Relaxed structures: Y4AgAl3

Films of Y4AgAl3 with (110) faces were cut to different thicknesses. Each has the bulk's composition, and bare surfaces. The in-plane lattice was held at the bulk's, and all atoms relaxed.

Y4AgAl3 (P4/mmm), relaxed in PBEsol:
{"group": "P4/mmm", "cell": {"a": 3.55, "c": 14.485}, "sites": [["Ag", "1c", 0.5, 0.5, 0], ["Al", "1d", 0.5, 0.5, 0.5], ["Al", "2h", 0.5, 0.5, 0.251], ["Y", "2g", 0, 0, 0.1266], ["Y", "2g", 0, 0, 0.3761]]}

The (110) surface of Y4AgAl3 (P4/mmm), 5.0 Å film, relaxed in r2SCAN:
16
Lattice="14.6517 0 0 0 5.0764 0 0 0 15.5105" pbc="T T F"
Y 5.602 2.538 6.111
Y 9.05 2.538 6.111
Y 1.926 2.538 6.446
Y 12.725 2.538 6.446
Al 3.917 0 6.774
Al 7.326 0 6.774
Al 10.735 0 6.774
Ag 0 0 6.867
Ag 0 2.538 8.644
Al 3.917 2.538 8.736
Al 7.326 2.538 8.737
Al 10.735 2.538 8.736
Y 1.926 0 9.065
Y 12.725 0 9.065
Y 5.602 0 9.4
Y 9.05 0 9.4

The (110) surface of Y4AgAl3 (P4/mmm), 5.0 Å film, relaxed in PBEsol:
16
Lattice="14.4811 0 0 0 5.0205 0 0 0 15.5105" pbc="T T F"
Y 5.547 2.51 6.109
Y 8.934 2.51 6.109
Y 1.907 2.51 6.461
Y 12.574 2.51 6.461
Al 3.898 0 6.799
Al 7.241 0 6.797
Al 10.583 0 6.799
Ag 0 0 6.88
Ag 0 2.51 8.631
Al 3.898 2.51 8.712
Al 7.241 2.51 8.714
Al 10.583 2.51 8.712
Y 1.907 0 9.05
Y 12.574 0 9.05
Y 5.547 0 9.402
Y 8.934 0 9.402

The (110) surface of Y4AgAl3 (P4/mmm), 7.5 Å film, relaxed in r2SCAN:
24
Lattice="14.6517 0 0 0 5.0764 0 0 0 18.0211" pbc="T T F"
Al 7.326 0 6.38
Y 5.541 2.538 6.364
Y 9.111 2.538 6.364
Al 3.738 0 6.494
Al 10.914 0 6.494
Y 1.883 2.538 6.502
Y 12.769 2.538 6.502
Ag 0 0 6.687
Y 1.831 0 9.011
Y 5.553 0 9.011
Y 9.099 0 9.011
Y 12.821 0 9.011
Ag 0 2.538 9.011
Al 3.732 2.538 9.011
Al 7.326 2.538 9.011
Al 10.92 2.538 9.011
Ag 0 0 11.334
Al 3.738 0 11.527
Al 10.914 0 11.527
Y 1.883 2.538 11.519
Y 12.769 2.538 11.519
Al 7.326 0 11.641
Y 5.541 2.538 11.657
Y 9.111 2.538 11.657

The (110) surface of Y4AgAl3 (P4/mmm), 7.5 Å film, relaxed in PBEsol:
24
Lattice="14.4811 0 0 0 5.0205 0 0 0 18.0211" pbc="T T F"
Al 7.241 0 6.43
Y 5.467 2.51 6.421
Y 9.014 2.51 6.421
Al 3.695 0 6.516
Al 10.786 0 6.516
Y 1.849 2.51 6.522
Y 12.632 2.51 6.522
Ag 0 0 6.715
Y 1.814 0 9.011
Y 5.484 0 9.011
Y 8.997 0 9.011
Y 12.668 0 9.011
Ag 0 2.51 9.011
Al 3.674 2.51 9.011
Al 7.241 2.51 9.011
Al 10.807 2.51 9.011
Ag 0 0 11.306
Al 3.695 0 11.505
Al 10.786 0 11.505
Y 1.849 2.51 11.499
Y 12.632 2.51 11.499
Al 7.241 0 11.591
Y 5.467 2.51 11.6
Y 9.014 2.51 11.6

The (110) surface of Y4AgAl3 (P4/mmm), 10.0 Å film, relaxed in r2SCAN:
32
Lattice="14.6517 0 0 0 5.0764 0 0 0 20.5316" pbc="T T F"
Y 5.535 2.538 6.229
Y 9.117 2.538 6.229
Al 7.326 0 6.529
Y 1.88 2.538 6.481
Y 12.771 2.538 6.481
Al 3.774 0 6.569
Al 10.877 0 6.569
Ag 0 0 6.797
Al 3.74 2.538 8.84
Al 7.326 2.538 8.762
Al 10.912 2.538 8.84
Ag 0 2.538 8.881
Y 1.887 0 9.085
Y 5.55 0 9.116
Y 9.102 0 9.116
Y 12.765 0 9.085
Y 1.887 2.538 11.446
Y 5.55 2.538 11.415
Y 9.102 2.538 11.415
Y 12.765 2.538 11.446
Ag 0 0 11.651
Al 3.74 0 11.691
Al 10.912 0 11.691
Al 7.326 0 11.77
Ag 0 2.538 13.734
Al 3.774 2.538 13.962
Al 7.326 2.538 14.003
Al 10.877 2.538 13.962
Y 1.88 0 14.05
Y 12.771 0 14.05
Y 5.535 0 14.302
Y 9.117 0 14.302

The (110) surface of Y4AgAl3 (P4/mmm), 10.0 Å film, relaxed in PBEsol:
32
Lattice="14.4811 0 0 0 5.0205 0 0 0 20.5316" pbc="T T F"
Y 5.473 2.51 6.282
Y 9.008 2.51 6.282
Y 1.849 2.51 6.511
Y 12.632 2.51 6.511
Al 3.734 0 6.616
Al 7.241 0 6.573
Al 10.747 0 6.616
Ag 0 0 6.829
Al 7.241 2.51 8.782
Ag 0 2.51 8.884
Al 3.69 2.51 8.851
Al 10.792 2.51 8.851
Y 1.857 0 9.1
Y 5.483 0 9.134
Y 8.998 0 9.134
Y 12.624 0 9.1
Y 1.857 2.51 11.432
Y 5.483 2.51 11.398
Y 8.998 2.51 11.398
Y 12.624 2.51 11.432
Ag 0 0 11.647
Al 3.69 0 11.681
Al 7.241 0 11.75
Al 10.792 0 11.681
Ag 0 2.51 13.703
Al 3.734 2.51 13.916
Al 10.747 2.51 13.916
Y 1.849 0 14.021
Y 12.632 0 14.021
Al 7.241 2.51 13.959
Y 5.473 0 14.249
Y 9.008 0 14.249

The (110) surface of Y4AgAl3 (P4/mmm), 12.6 Å film, relaxed in r2SCAN:
40
Lattice="14.6517 0 0 0 5.0764 0 0 0 23.0422" pbc="T T F"
Y 5.539 2.538 6.267
Y 9.113 2.538 6.267
Al 7.326 0 6.447
Al 3.761 0 6.491
Al 10.891 0 6.491
Y 1.886 2.538 6.484
Y 12.766 2.538 6.484
Ag 0 0 6.715
Ag 0 2.538 8.937
Al 3.713 2.538 8.912
Al 7.326 2.538 8.863
Al 10.938 2.538 8.912
Y 1.849 0 9.03
Y 5.526 0 9.031
Y 9.126 0 9.031
Y 12.803 0 9.03
Ag 0 0 11.521
Al 3.692 0 11.521
Al 7.326 0 11.521
Al 10.96 0 11.521
Y 1.901 2.538 11.521
Y 5.53 2.538 11.521
Y 9.122 2.538 11.521
Y 12.751 2.538 11.521
Y 1.849 0 14.012
Y 5.526 0 14.011
Y 9.126 0 14.011
Y 12.803 0 14.012
Ag 0 2.538 14.105
Al 3.713 2.538 14.13
Al 10.938 2.538 14.13
Al 7.326 2.538 14.179
Ag 0 0 16.327
Al 3.761 0 16.551
Al 7.326 0 16.595
Al 10.891 0 16.551
Y 1.886 2.538 16.558
Y 12.766 2.538 16.558
Y 5.539 2.538 16.775
Y 9.113 2.538 16.775

The (110) surface of Y4AgAl3 (P4/mmm), 12.6 Å film, relaxed in PBEsol:
40
Lattice="14.4811 0 0 0 5.0205 0 0 0 23.0422" pbc="T T F"
Y 5.472 2.51 6.325
Y 9.009 2.51 6.325
Al 7.241 0 6.522
Y 1.853 2.51 6.532
Y 12.629 2.51 6.532
Al 3.718 0 6.555
Al 10.763 0 6.555
Ag 0 0 6.767
Al 3.672 2.51 8.931
Al 7.241 2.51 8.887
Al 10.809 2.51 8.931
Ag 0 2.51 8.951
Y 1.826 0 9.061
Y 5.462 0 9.065
Y 9.019 0 9.065
Y 12.655 0 9.061
Ag 0 0 11.521
Al 3.65 0 11.521
Al 7.241 0 11.521
Al 10.831 0 11.521
Y 1.884 2.51 11.521
Y 5.466 2.51 11.521
Y 9.015 2.51 11.521
Y 12.597 2.51 11.521
Y 1.826 0 13.981
Y 5.462 0 13.977
Y 9.019 0 13.977
Y 12.655 0 13.981
Ag 0 2.51 14.091
Al 3.672 2.51 14.111
Al 10.809 2.51 14.111
Al 7.241 2.51 14.156
Ag 0 0 16.275
Al 3.718 0 16.487
Al 7.241 0 16.521
Al 10.763 0 16.487
Y 1.853 2.51 16.51
Y 12.629 2.51 16.51
Y 5.472 2.51 16.717
Y 9.009 2.51 16.717
